Relaxed structures from a DFT study of interstitial O at the 1/2⟨111⟩ screw dislocation in Ta (Im-3m)

They can include metastable forms and reference structures, such as a clean host or a free molecule. Learned potentials proposed many of the starting structures, and made any amorphous part.

The defect in the dipole's cell (OTa405), relaxed in PBEsol with the first 213 atoms held:
406
Lattice="20.1175 -20.9409 1.3583 20.1175 20.9409 -1.3583 0 0 8.5265" pbc="T T T"
Ta 20.804 17.443 -1.094
Ta 11.43 10.471 -0.601
Ta 15.443 8.143 -0.408
Ta 15.443 12.799 -0.393
Ta 23.48 12.792 -0.355
Ta 19.456 10.471 -0.34
Ta 19.46 15.12 -0.248
Ta 6.075 5.815 -0.018
Ta 15.485 -1.178 0.117
Ta 10.098 3.543 0.249
Ta 4.705 -1.177 0.336
Ta 10.095 8.146 0.263
Ta 27.534 -8.144 0.534
Ta 11.452 -3.509 0.509
Ta 14.115 5.815 0.529
Ta 14.104 10.471 0.475
Ta 18.118 8.146 0.607
Ta 18.118 12.797 0.62
Ta 8.746 1.156 0.714
Ta 4.737 3.485 0.741
Ta 22.138 15.115 0.682
Ta 18.129 3.491 0.756
Ta 7.401 -5.836 0.891
Ta 14.124 1.143 0.868
Ta 18.154 -1.172 1.024
Ta 8.749 5.826 1.104
Ta 18.168 -5.827 1.238
Ta 3.366 -3.504 1.169
Ta 7.351 -1.213 1.179
Ta 22.187 -12.796 1.279
Ta 22.187 -8.145 1.292
Ta 14.141 -3.52 1.258
Ta 26.201 -10.47 1.424
Ta 12.771 8.145 1.365
Ta 12.771 12.797 1.38
Ta 3.385 1.16 1.489
Ta 12.771 3.489 1.484
Ta 16.779 10.472 1.513
Ta 30.212 -8.145 1.636
Ta 10.095 -5.832 1.634
Ta 10.096 -1.192 1.639
Ta 16.785 5.818 1.579
Ta 20.796 12.794 1.581
Ta 16.786 15.125 1.607
Ta 24.825 15.109 1.56
Ta 20.804 17.443 1.748
Ta 16.803 1.158 1.829
Ta 7.421 3.49 1.853
Ta 6.049 -3.521 2.023
Ta 16.823 -3.507 2.117
Ta 12.84 -1.213 2.105
Ta 20.849 -10.471 2.239
Ta 20.847 -5.822 2.173
Ta 11.442 5.825 2.249
Ta 11.43 10.471 2.241
Ta 24.862 -12.799 2.291
Ta 16.826 -8.151 2.261
Ta 24.862 -8.143 2.306
Ta 2.035 -1.172 2.281
Ta 12.789 -5.837 2.379
Ta 6.066 1.143 2.444
Ta 15.443 8.143 2.435
Ta 15.443 12.799 2.449
Ta 28.875 -10.47 2.5
Ta 19.456 10.471 2.502
Ta 23.48 12.792 2.488
Ta 11.444 1.152 2.59
Ta 15.453 3.483 2.594
Ta 19.46 15.12 2.594
Ta 8.739 -3.509 2.764
Ta 6.075 5.815 2.825
Ta 19.502 -3.498 3.03
Ta 15.485 -1.178 2.959
Ta 23.519 -15.124 3.134
Ta 10.098 3.543 3.091
Ta 10.095 8.146 3.105
Ta 23.526 -10.471 3.228
Ta 19.508 -8.149 3.173
Ta 15.482 -5.833 3.197
Ta 23.52 -5.817 3.162
Ta 4.705 -1.177 3.178
Ta 14.104 10.471 3.317
Ta 27.534 -12.796 3.361
Ta 27.534 -8.144 3.376
Ta 11.452 -3.509 3.352
Ta 14.115 5.815 3.371
Ta 18.118 8.146 3.449
Ta 18.118 12.796 3.462
Ta 22.138 15.115 3.524
Ta 8.746 1.156 3.556
Ta 4.737 3.485 3.583
Ta 18.129 3.491 3.598
Ta 7.401 -5.836 3.733
Ta 14.124 1.143 3.71
Ta 22.175 -17.45 3.944
Ta 18.154 -1.172 3.866
Ta 8.749 5.826 3.946
Ta 3.366 -3.504 4.011
Ta 7.351 -1.213 4.021
Ta 22.187 -12.796 4.121
Ta 22.187 -8.145 4.134
Ta 18.168 -5.827 4.08
Ta 14.141 -3.52 4.1
Ta 12.771 8.145 4.207
Ta 12.771 12.797 4.222
Ta 26.201 -10.47 4.266
Ta 3.385 1.16 4.331
Ta 12.771 3.489 4.326
Ta 16.785 5.818 4.422
Ta 16.779 10.472 4.355
Ta 20.796 12.794 4.423
Ta 16.786 15.125 4.449
Ta 24.825 15.109 4.402
Ta 30.211 -8.145 4.478
Ta 10.095 -5.832 4.476
Ta 10.096 -1.192 4.481
Ta 20.804 17.443 4.59
Ta 16.803 1.158 4.671
Ta 7.421 3.49 4.695
Ta 6.049 -3.521 4.865
Ta 12.84 -1.213 4.947
Ta 20.846 -5.822 5.015
Ta 16.823 -3.507 4.959
Ta 24.862 -12.799 5.134
Ta 20.849 -10.471 5.081
Ta 16.826 -8.151 5.103
Ta 24.862 -8.143 5.149
Ta 2.035 -1.172 5.123
Ta 11.441 5.825 5.091
Ta 11.43 10.471 5.083
Ta 12.789 -5.837 5.221
Ta 28.875 -10.47 5.342
Ta 6.066 1.143 5.286
Ta 15.443 8.143 5.277
Ta 19.456 10.471 5.344
Ta 15.443 12.799 5.292
Ta 23.48 12.792 5.33
Ta 11.444 1.152 5.432
Ta 15.453 3.483 5.436
Ta 19.46 15.12 5.436
Ta 8.739 -3.509 5.606
Ta 6.075 5.815 5.667
Ta 15.485 -1.178 5.801
Ta 19.502 -3.498 5.872
Ta 10.098 3.543 5.934
Ta 10.094 8.146 5.947
Ta 23.519 -15.124 5.976
Ta 19.508 -8.149 6.015
Ta 15.482 -5.833 6.039
Ta 23.52 -5.817 6.004
Ta 4.705 -1.177 6.02
Ta 23.526 -10.471 6.07
Ta 27.534 -12.796 6.204
Ta 27.534 -8.144 6.218
Ta 11.452 -3.509 6.194
Ta 14.115 5.815 6.213
Ta 14.104 10.471 6.159
Ta 18.118 8.146 6.291
Ta 18.118 12.796 6.304
Ta 8.746 1.156 6.398
Ta 4.736 3.485 6.425
Ta 18.129 3.491 6.441
Ta 22.138 15.115 6.365
Ta 7.401 -5.836 6.575
Ta 14.124 1.143 6.553
Ta 18.154 -1.172 6.708
Ta 22.175 -17.45 6.786
Ta 8.749 5.826 6.788
Ta 18.168 -5.827 6.922
Ta 3.366 -3.504 6.854
Ta 14.141 -3.52 6.942
Ta 7.351 -1.213 6.863
Ta 22.187 -12.796 6.963
Ta 22.187 -8.145 6.976
Ta 12.771 8.145 7.049
Ta 26.201 -10.47 7.108
Ta 12.771 12.797 7.063
Ta 3.385 1.16 7.173
Ta 12.771 3.489 7.168
Ta 16.779 10.472 7.197
Ta 24.825 15.109 7.244
Ta 30.211 -8.145 7.32
Ta 10.095 -5.832 7.318
Ta 10.096 -1.192 7.323
Ta 16.785 5.818 7.263
Ta 20.796 12.794 7.264
Ta 16.786 15.125 7.291
Ta 16.803 1.158 7.513
Ta 7.421 3.49 7.536
Ta 6.049 -3.521 7.707
Ta 16.823 -3.507 7.802
Ta 12.839 -1.213 7.789
Ta 20.849 -10.471 7.924
Ta 16.826 -8.151 7.946
Ta 20.847 -5.822 7.858
Ta 11.442 5.825 7.933
Ta 24.862 -12.799 7.976
Ta 24.862 -8.143 7.991
Ta 2.035 -1.172 7.965
Ta 12.789 -5.837 8.063
Ta 6.066 1.143 8.128
Ta 28.875 -10.47 8.185
Ta 11.444 1.152 8.274
Ta 15.453 3.483 8.277
Ta 8.739 -3.509 8.448
Ta 19.502 -3.498 8.715
Ta 23.519 -15.124 8.819
Ta 23.52 -5.817 8.846
Ta 23.526 -10.471 8.913
Ta 19.508 -8.149 8.858
Ta 15.482 -5.833 8.882
Ta 27.534 -12.796 9.046
Ta 22.175 -17.45 9.629
Ta 27.521 10.466 -0.527
Ta 23.476 8.158 -0.353
Ta 19.456 5.825 -0.272
Ta 23.455 3.505 -0.206
Ta 19.472 1.162 -0.063
Ta 34.337 3.515 -0.14
Ta 19.48 19.773 -0.012
Ta 23.493 -1.167 0.077
Ta 30.208 1.241 0.261
O 30.21 3.52 0.262
Ta 30.21 5.777 0.265
Ta 27.54 -3.486 0.407
Ta 36.93 -1.168 0.403
Ta 26.168 8.154 0.505
Ta 26.172 12.791 0.497
Ta 11.442 -8.155 0.597
Ta 22.138 10.475 0.599
Ta 32.973 1.207 0.682
Ta 26.085 3.515 0.655
Ta 22.126 5.835 0.67
Ta 31.556 -5.824 0.796
Ta 18.13 17.448 0.794
Ta 22.137 1.163 0.885
Ta 26.179 -1.146 1.028
Ta 32.93 5.835 0.975
Ta 22.175 -3.494 1.145
Ta 18.179 -15.107 1.208
Ta 35.566 -3.486 1.16
Ta 31.564 -1.132 1.208
Ta 18.168 -10.469 1.3
Ta 28.865 8.146 1.308
Ta 14.137 -12.788 1.386
Ta 14.134 -8.151 1.409
Ta 26.192 -5.814 1.367
Ta 35.619 1.167 1.546
Ta 24.825 10.475 1.484
Ta 10.094 -10.473 1.629
Ta 30.212 -3.539 1.648
Ta 28.628 3.49 1.591
Ta 24.799 5.842 1.564
Ta 20.793 8.154 1.572
Ta 20.795 3.499 1.716
Ta 24.79 1.167 1.8
Ta 20.834 -19.78 1.906
Ta 34.23 -5.814 1.919
Ta 31.577 3.519 1.95
Ta 20.825 -1.169 1.968
Ta 16.85 -17.438 2.075
Ta 20.849 -15.117 2.145
Ta 24.855 -3.485 2.146
Ta 28.863 -1.139 2.127
Ta 31.554 8.139 2.061
Ta 16.829 -12.785 2.243
Ta 34.242 -1.142 2.296
Ta 27.52 10.469 2.315
Ta 12.784 -10.476 2.426
Ta 27.468 5.866 2.412
Ta 28.865 -5.822 2.491
Ta 38.28 1.166 2.452
Ta 23.473 8.158 2.488
Ta 23.453 3.508 2.642
Ta 19.454 5.825 2.57
Ta 8.746 -8.155 2.664
Ta 27.418 1.174 2.696
Ta 34.293 3.521 2.696
Ta 19.472 1.162 2.78
Ta 19.482 19.774 2.829
Ta 32.881 -3.484 2.898
Ta 23.495 -1.164 2.918
Ta 19.511 -17.442 2.989
Ta 30.187 1.2 3.111
Ta 30.195 5.831 3.115
Ta 15.497 -15.102 3.162
Ta 19.511 -12.789 3.156
Ta 27.54 -3.487 3.249
Ta 36.923 -1.166 3.243
Ta 15.478 -10.469 3.255
Ta 26.172 12.79 3.339
Ta 11.441 -8.156 3.439
Ta 26.162 8.162 3.351
Ta 22.137 10.475 3.441
Ta 32.962 1.226 3.516
Ta 26.135 3.522 3.509
Ta 22.124 5.834 3.514
Ta 31.556 -5.823 3.637
Ta 18.13 17.449 3.637
Ta 22.137 1.166 3.727
Ta 32.916 5.832 3.81
Ta 26.173 -1.153 3.88
Ta 22.177 -3.491 3.987
Ta 35.567 -3.487 4.001
Ta 18.174 -15.11 4.051
Ta 18.168 -10.469 4.142
Ta 31.566 -1.133 4.056
Ta 14.133 -12.788 4.226
Ta 26.193 -5.815 4.209
Ta 28.861 8.151 4.155
Ta 14.133 -8.151 4.251
Ta 28.825 3.513 4.303
Ta 24.825 10.475 4.328
Ta 35.614 1.169 4.381
Ta 24.807 5.843 4.408
Ta 20.793 8.154 4.414
Ta 10.095 -10.477 4.47
Ta 30.209 -3.534 4.491
Ta 24.808 1.17 4.647
Ta 20.796 3.499 4.559
Ta 20.833 -19.779 4.748
Ta 31.597 3.511 4.747
Ta 34.229 -5.815 4.761
Ta 20.824 -1.168 4.81
Ta 16.835 -17.436 4.917
Ta 31.561 8.151 4.907
Ta 20.849 -15.118 4.986
Ta 24.857 -3.486 4.989
Ta 28.858 -1.131 4.971
Ta 16.828 -12.785 5.084
Ta 34.25 -1.154 5.133
Ta 27.506 5.832 5.243
Ta 27.518 10.472 5.157
Ta 12.788 -10.469 5.268
Ta 28.866 -5.822 5.333
Ta 38.285 1.166 5.292
Ta 23.477 8.157 5.332
Ta 19.456 5.825 5.413
Ta 8.747 -8.155 5.506
Ta 27.461 1.224 5.521
Ta 23.47 3.507 5.478
Ta 34.288 3.523 5.534
Ta 19.473 1.163 5.622
Ta 32.88 -3.489 5.739
Ta 19.481 19.772 5.671
Ta 19.508 -17.442 5.83
Ta 23.5 -1.164 5.763
Ta 30.233 1.199 5.937
Ta 30.226 5.832 5.941
Ta 15.497 -15.098 6
Ta 19.513 -12.788 5.998
Ta 15.48 -10.467 6.097
Ta 27.538 -3.483 6.091
Ta 36.928 -1.166 6.088
Ta 26.173 8.153 6.191
Ta 26.173 12.79 6.182
Ta 11.442 -8.155 6.281
Ta 33.004 1.175 6.34
Ta 26.13 3.52 6.346
Ta 22.138 10.475 6.283
Ta 22.131 5.832 6.353
Ta 31.556 -5.823 6.48
Ta 18.132 17.447 6.479
Ta 22.143 1.167 6.567
Ta 32.954 5.865 6.641
Ta 26.181 -1.142 6.717
Ta 22.177 -3.492 6.83
Ta 35.568 -3.487 6.845
Ta 18.18 -15.108 6.891
Ta 31.56 -1.143 6.899
Ta 18.168 -10.468 6.984
Ta 28.868 8.139 7.002
Ta 14.143 -12.779 7.066
Ta 14.134 -8.151 7.093
Ta 26.192 -5.814 7.052
Ta 28.844 3.52 7.099
Ta 35.632 1.165 7.229
Ta 24.807 5.84 7.246
Ta 24.828 10.473 7.169
Ta 10.093 -10.477 7.314
Ta 30.205 -3.539 7.334
Ta 20.795 8.153 7.256
Ta 20.794 3.499 7.4
Ta 24.803 1.168 7.483
Ta 31.792 3.489 7.458
Ta 20.833 -19.78 7.589
Ta 34.23 -5.815 7.603
Ta 20.826 -1.168 7.651
Ta 16.851 -17.436 7.754
Ta 20.851 -15.117 7.829
Ta 24.856 -3.484 7.83
Ta 28.858 -1.13 7.818
Ta 31.558 8.147 7.755
Ta 16.832 -12.785 7.928
Ta 34.244 -1.147 7.985
Ta 12.786 -10.473 8.111
Ta 38.286 1.163 8.134
Ta 27.491 5.835 8.077
Ta 28.865 -5.823 8.175
Ta 8.748 -8.156 8.349
Ta 27.448 1.206 8.355
Ta 32.881 -3.488 8.581
Ta 19.51 -17.442 8.672
Ta 15.505 -15.1 8.844
Ta 19.513 -12.789 8.84
Ta 15.481 -10.468 8.941

The defect in the dipole's cell (OTa405), relaxed in PBEsol with the first 204 atoms held:
406
Lattice="20.1175 -20.9409 1.3583 20.1175 20.9409 -1.3583 0 0 8.5265" pbc="T T T"
Ta 11.43 10.471 -0.601
Ta 15.443 8.143 -0.408
Ta 23.48 12.792 -0.355
Ta 19.458 5.823 -0.274
Ta 19.456 10.471 -0.34
Ta 19.476 1.164 -0.065
Ta 6.075 5.815 -0.018
Ta 15.485 -1.178 0.117
Ta 10.098 3.543 0.249
Ta 4.705 -1.177 0.336
Ta 10.095 8.146 0.263
Ta 11.452 -3.509 0.509
Ta 14.115 5.815 0.529
Ta 14.104 10.471 0.475
Ta 26.17 12.791 0.496
Ta 18.118 8.146 0.607
Ta 22.138 10.472 0.596
Ta 18.118 12.797 0.62
Ta 8.746 1.156 0.714
Ta 4.737 3.485 0.741
Ta 22.138 15.115 0.682
Ta 18.129 3.491 0.756
Ta 7.401 -5.836 0.891
Ta 14.124 1.143 0.868
Ta 18.154 -1.172 1.024
Ta 8.749 5.826 1.104
Ta 18.168 -5.827 1.238
Ta 3.366 -3.504 1.169
Ta 7.351 -1.213 1.179
Ta 22.187 -12.796 1.279
Ta 22.187 -8.145 1.292
Ta 14.141 -3.52 1.258
Ta 26.201 -10.47 1.424
Ta 14.135 -8.151 1.41
Ta 12.771 8.145 1.365
Ta 3.385 1.16 1.489
Ta 12.771 3.489 1.484
Ta 16.779 10.472 1.513
Ta 10.095 -5.832 1.634
Ta 10.096 -1.192 1.639
Ta 16.785 5.818 1.579
Ta 20.797 8.15 1.568
Ta 20.796 12.794 1.581
Ta 24.825 15.109 1.56
Ta 16.803 1.158 1.829
Ta 7.421 3.49 1.853
Ta 6.049 -3.521 2.023
Ta 16.823 -3.507 2.117
Ta 12.84 -1.213 2.105
Ta 20.849 -10.471 2.239
Ta 20.847 -5.822 2.173
Ta 11.442 5.825 2.249
Ta 11.43 10.471 2.241
Ta 24.862 -12.799 2.291
Ta 16.826 -8.151 2.261
Ta 24.862 -8.143 2.306
Ta 12.789 -5.837 2.379
Ta 6.066 1.143 2.444
Ta 15.443 8.143 2.435
Ta 28.875 -10.47 2.5
Ta 19.456 10.471 2.502
Ta 23.48 12.792 2.488
Ta 11.444 1.152 2.59
Ta 15.453 3.483 2.594
Ta 19.458 5.823 2.568
Ta 8.746 -8.153 2.663
Ta 8.739 -3.509 2.764
Ta 19.476 1.164 2.777
Ta 6.075 5.815 2.825
Ta 19.502 -3.498 3.03
Ta 15.485 -1.178 2.959
Ta 23.519 -15.124 3.134
Ta 10.098 3.543 3.091
Ta 10.095 8.146 3.105
Ta 23.526 -10.471 3.228
Ta 19.508 -8.149 3.173
Ta 15.482 -5.833 3.197
Ta 4.705 -1.177 3.178
Ta 14.104 10.471 3.317
Ta 26.17 12.791 3.339
Ta 27.534 -12.796 3.361
Ta 11.452 -3.509 3.352
Ta 14.115 5.815 3.371
Ta 18.118 8.146 3.449
Ta 22.138 10.472 3.438
Ta 18.118 12.796 3.462
Ta 22.138 15.115 3.524
Ta 8.746 1.156 3.556
Ta 4.737 3.485 3.583
Ta 18.129 3.491 3.598
Ta 7.401 -5.836 3.733
Ta 14.124 1.143 3.71
Ta 18.154 -1.172 3.866
Ta 8.749 5.826 3.946
Ta 3.366 -3.504 4.011
Ta 7.351 -1.213 4.021
Ta 22.187 -12.796 4.121
Ta 22.187 -8.145 4.134
Ta 18.168 -5.827 4.08
Ta 14.141 -3.52 4.1
Ta 12.771 8.145 4.207
Ta 26.201 -10.47 4.266
Ta 14.135 -8.151 4.252
Ta 3.385 1.16 4.331
Ta 12.771 3.489 4.326
Ta 16.785 5.818 4.422
Ta 20.797 8.15 4.41
Ta 16.779 10.472 4.355
Ta 20.796 12.794 4.423
Ta 24.825 15.109 4.402
Ta 10.095 -5.832 4.476
Ta 10.096 -1.192 4.481
Ta 16.803 1.158 4.671
Ta 7.421 3.49 4.695
Ta 6.049 -3.521 4.865
Ta 12.84 -1.213 4.947
Ta 20.846 -5.822 5.015
Ta 16.823 -3.507 4.959
Ta 24.862 -12.799 5.134
Ta 20.849 -10.471 5.081
Ta 16.826 -8.151 5.103
Ta 24.862 -8.143 5.149
Ta 11.441 5.825 5.091
Ta 11.43 10.471 5.083
Ta 12.789 -5.837 5.221
Ta 28.875 -10.47 5.342
Ta 6.066 1.143 5.286
Ta 15.443 8.143 5.277
Ta 19.456 10.471 5.344
Ta 23.48 12.792 5.33
Ta 11.444 1.152 5.432
Ta 15.453 3.483 5.436
Ta 19.458 5.823 5.41
Ta 8.746 -8.153 5.505
Ta 8.739 -3.509 5.606
Ta 19.476 1.164 5.619
Ta 6.075 5.815 5.667
Ta 15.485 -1.178 5.801
Ta 19.502 -3.498 5.872
Ta 10.098 3.543 5.934
Ta 10.094 8.146 5.947
Ta 23.519 -15.124 5.976
Ta 19.508 -8.149 6.015
Ta 15.482 -5.833 6.039
Ta 4.705 -1.177 6.02
Ta 23.526 -10.471 6.07
Ta 27.534 -12.796 6.204
Ta 11.452 -3.509 6.194
Ta 14.115 5.815 6.213
Ta 14.104 10.471 6.159
Ta 26.17 12.791 6.181
Ta 18.118 8.146 6.291
Ta 22.138 10.472 6.28
Ta 18.118 12.796 6.304
Ta 8.746 1.156 6.398
Ta 4.736 3.485 6.425
Ta 18.129 3.491 6.441
Ta 22.138 15.115 6.365
Ta 7.401 -5.836 6.575
Ta 14.124 1.143 6.553
Ta 18.154 -1.172 6.708
Ta 8.749 5.826 6.788
Ta 18.168 -5.827 6.922
Ta 3.366 -3.504 6.854
Ta 14.141 -3.52 6.942
Ta 7.351 -1.213 6.863
Ta 22.187 -12.796 6.963
Ta 22.187 -8.145 6.976
Ta 12.771 8.145 7.049
Ta 26.201 -10.47 7.108
Ta 14.135 -8.151 7.094
Ta 3.385 1.16 7.173
Ta 12.771 3.489 7.168
Ta 16.779 10.472 7.197
Ta 24.825 15.109 7.244
Ta 10.095 -5.832 7.318
Ta 10.096 -1.192 7.323
Ta 16.785 5.818 7.263
Ta 20.797 8.15 7.252
Ta 20.796 12.794 7.264
Ta 16.803 1.158 7.513
Ta 7.421 3.49 7.536
Ta 6.049 -3.521 7.707
Ta 16.823 -3.507 7.802
Ta 12.839 -1.213 7.789
Ta 20.849 -10.471 7.924
Ta 16.826 -8.151 7.946
Ta 20.847 -5.822 7.858
Ta 11.442 5.825 7.933
Ta 24.862 -12.799 7.976
Ta 24.862 -8.143 7.991
Ta 12.789 -5.837 8.063
Ta 6.066 1.143 8.128
Ta 28.875 -10.47 8.185
Ta 8.746 -8.153 8.347
Ta 11.444 1.152 8.274
Ta 15.453 3.483 8.277
Ta 8.739 -3.509 8.448
Ta 19.502 -3.498 8.715
Ta 23.519 -15.124 8.819
Ta 23.526 -10.471 8.913
Ta 19.508 -8.149 8.858
Ta 15.482 -5.833 8.882
Ta 27.534 -12.796 9.046
Ta 20.808 17.438 -1.093
Ta 27.519 10.47 -0.531
Ta 23.481 8.154 -0.362
Ta 15.442 12.799 -0.389
Ta 23.471 3.514 -0.219
Ta 19.46 15.117 -0.246
Ta 34.284 3.516 -0.15
Ta 19.489 19.771 -0.006
Ta 30.21 5.819 0.27
Ta 27.53 -3.489 0.401
Ta 36.944 -1.166 0.415
Ta 30.047 1.124 0.448
Ta 27.535 -8.143 0.53
Ta 26.172 8.152 0.49
Ta 11.442 -8.155 0.598
Ta 26.151 3.523 0.64
Ta 32.964 1.173 0.679
Ta 22.135 5.832 0.661
Ta 31.559 -5.827 0.799
Ta 18.135 17.444 0.801
Ta 22.144 1.175 0.874
Ta 26.149 -1.155 1.023
Ta 32.901 5.817 0.987
Ta 22.171 -3.494 1.143
Ta 18.171 -15.107 1.208
Ta 35.568 -3.487 1.183
Ta 18.167 -10.469 1.301
Ta 28.867 8.147 1.301
Ta 14.131 -12.793 1.396
Ta 26.19 -5.815 1.365
Ta 31.588 -1.154 1.418
Ta 28.819 3.513 1.42
Ta 12.77 12.797 1.385
Ta 24.819 5.837 1.545
Ta 24.825 10.472 1.48
Ta 10.094 -10.474 1.628
Ta 30.211 -8.146 1.635
Ta 30.202 -3.566 1.642
Ta 35.643 1.179 1.551
Ta 16.784 15.122 1.614
Ta 20.8 3.502 1.711
Ta 20.809 17.439 1.749
Ta 24.802 1.181 1.783
Ta 20.84 -19.777 1.908
Ta 34.228 -5.815 1.93
Ta 20.825 -1.165 1.964
Ta 31.553 3.485 1.969
Ta 16.841 -17.429 2.074
Ta 20.848 -15.116 2.143
Ta 24.844 -3.489 2.148
Ta 28.822 -1.161 2.115
Ta 31.559 8.145 2.072
Ta 16.822 -12.788 2.245
Ta 2.039 -1.173 2.283
Ta 34.272 -1.131 2.324
Ta 27.518 10.471 2.31
Ta 12.787 -10.473 2.426
Ta 27.511 5.84 2.369
Ta 28.861 -5.828 2.492
Ta 38.289 1.173 2.457
Ta 23.48 8.154 2.48
Ta 15.441 12.8 2.455
Ta 27.456 1.205 2.627
Ta 23.472 3.513 2.624
Ta 19.459 15.118 2.597
Ta 34.269 3.516 2.683
Ta 19.491 19.773 2.836
Ta 32.886 -3.479 2.938
Ta 23.49 -1.16 2.911
Ta 19.511 -17.437 2.99
Ta 30.205 5.828 3.109
Ta 15.478 -15.109 3.162
Ta 19.508 -12.79 3.157
Ta 23.519 -5.819 3.162
Ta 27.53 -3.492 3.249
Ta 30.175 1.167 3.188
Ta 15.477 -10.471 3.259
Ta 36.94 -1.165 3.252
Ta 26.17 8.154 3.334
Ta 11.442 -8.155 3.44
Ta 27.534 -8.144 3.373
Ta 32.969 1.205 3.493
Ta 26.155 3.522 3.482
Ta 22.134 5.832 3.504
Ta 31.554 -5.825 3.641
Ta 18.137 17.447 3.646
Ta 22.143 1.174 3.715
Ta 32.903 5.834 3.832
Ta 22.179 -17.448 3.943
Ta 26.16 -1.153 3.864
Ta 18.168 -15.108 4.05
Ta 22.172 -3.493 3.985
Ta 35.576 -3.487 4.023
Ta 18.166 -10.47 4.143
Ta 28.862 8.154 4.142
Ta 14.131 -12.791 4.236
Ta 26.19 -5.814 4.21
Ta 31.602 -1.113 4.241
Ta 12.77 12.8 4.227
Ta 28.837 3.51 4.252
Ta 24.825 10.473 4.323
Ta 35.631 1.186 4.39
Ta 24.819 5.838 4.388
Ta 10.093 -10.472 4.471
Ta 30.211 -8.144 4.478
Ta 30.202 -3.544 4.481
Ta 16.785 15.124 4.458
Ta 24.803 1.178 4.622
Ta 20.799 3.501 4.553
Ta 20.809 17.438 4.591
Ta 20.837 -19.777 4.749
Ta 34.226 -5.808 4.773
Ta 20.826 -1.165 4.806
Ta 31.574 3.511 4.799
Ta 16.839 -17.424 4.913
Ta 28.835 -1.124 4.949
Ta 31.555 8.147 4.917
Ta 20.849 -15.114 4.985
Ta 24.847 -3.489 4.99
Ta 16.823 -12.785 5.087
Ta 2.04 -1.174 5.125
Ta 34.295 -1.157 5.153
Ta 27.514 5.84 5.208
Ta 27.519 10.47 5.153
Ta 12.787 -10.472 5.268
Ta 28.863 -5.822 5.334
Ta 38.3 1.177 5.296
Ta 23.48 8.155 5.322
Ta 15.441 12.8 5.295
Ta 19.461 15.117 5.439
Ta 27.427 1.216 5.459
Ta 23.473 3.513 5.464
Ta 34.303 3.559 5.521
Ta 19.493 19.77 5.677
Ta 19.515 -17.433 5.83
Ta 32.877 -3.464 5.784
Ta 23.489 -1.163 5.753
Ta 15.487 -15.093 6.003
Ta 19.509 -12.788 5.999
Ta 23.519 -5.819 6.005
Ta 30.156 1.215 5.971
Ta 30.213 5.819 5.957
Ta 15.479 -10.469 6.101
Ta 27.537 -3.485 6.088
Ta 36.952 -1.163 6.097
Ta 27.535 -8.142 6.216
Ta 33.143 1.211 6.221
Ta 26.172 8.153 6.176
Ta 11.442 -8.154 6.282
Ta 26.149 3.525 6.324
Ta 22.135 5.832 6.346
Ta 31.555 -5.82 6.484
Ta 18.139 17.444 6.487
Ta 22.141 1.175 6.557
Ta 26.156 -1.154 6.703
Ta 32.91 5.839 6.678
Ta 22.18 -17.448 6.786
Ta 22.171 -3.494 6.827
Ta 18.173 -15.105 6.893
Ta 35.57 -3.485 6.868
Ta 18.167 -10.469 6.986
Ta 28.867 8.148 6.985
Ta 14.13 -12.787 7.08
Ta 26.192 -5.814 7.051
Ta 31.627 -1.087 7.097
Ta 28.827 3.514 7.089
Ta 12.769 12.798 7.069
Ta 35.669 1.18 7.242
Ta 24.819 5.838 7.23
Ta 24.826 10.472 7.165
Ta 10.094 -10.473 7.313
Ta 30.211 -8.142 7.319
Ta 30.221 -3.528 7.324
Ta 16.784 15.123 7.299
Ta 20.798 3.502 7.395
Ta 24.795 1.178 7.466
Ta 20.839 -19.777 7.592
Ta 34.227 -5.812 7.614
Ta 20.825 -1.165 7.648
O 31.574 1.266 7.576
Ta 31.569 3.471 7.648
Ta 16.849 -17.423 7.758
Ta 20.85 -15.115 7.827
Ta 24.845 -3.49 7.831
Ta 28.828 -1.153 7.784
Ta 31.56 8.147 7.758
Ta 16.824 -12.785 7.931
Ta 2.04 -1.174 7.968
Ta 34.296 -1.146 8.017
Ta 12.788 -10.472 8.112
Ta 38.299 1.172 8.14
Ta 27.516 5.835 8.051
Ta 28.866 -5.82 8.175
Ta 27.409 1.202 8.304
Ta 32.885 -3.472 8.616
Ta 23.487 -1.164 8.597
Ta 19.514 -17.434 8.673
Ta 15.485 -15.102 8.849
Ta 19.509 -12.789 8.842
Ta 23.52 -5.819 8.846
Ta 15.48 -10.469 8.944
Ta 22.18 -17.448 9.628
